Relaxed point defects in CoSi (P213)

Each is one defect in a periodic cell, named by the atoms that it adds and removes. Nearby atoms may have rearranged, and its site needn't be the most stable one. Unless it was free, the lattice is the bulk crystal's, which may come from another functional.

One interstitial H atom (Co8HSi8), relaxed in r2SCAN with the lattice free:
17
Lattice="-4.406 -4.406 0 0 4.406 -4.406 0.0008 -4.4067 -4.4067" pbc="T T T"
Co -3.973 -3.902 -8.317
Si -2.637 -2.555 -6.989
Co -0.468 -1.692 -7.023
Co -2.679 -4.804 -6.122
Co -2.674 -0.413 -6.104
Si -0.452 0.488 -6.138
Si -4.007 -6.139 -4.775
Co -1.76 -2.611 -4.83
Si -4.028 -1.775 -4.848
Co -1.783 1.818 -4.808
Si -1.816 -4.769 -3.953
Si -1.742 -0.342 -3.995
Co -3.958 -3.884 -3.917
H -3.529 -0.842 -3.062
Si -2.595 -2.629 -2.562
Co -0.487 -1.697 -2.632
Si -0.429 0.465 -1.755
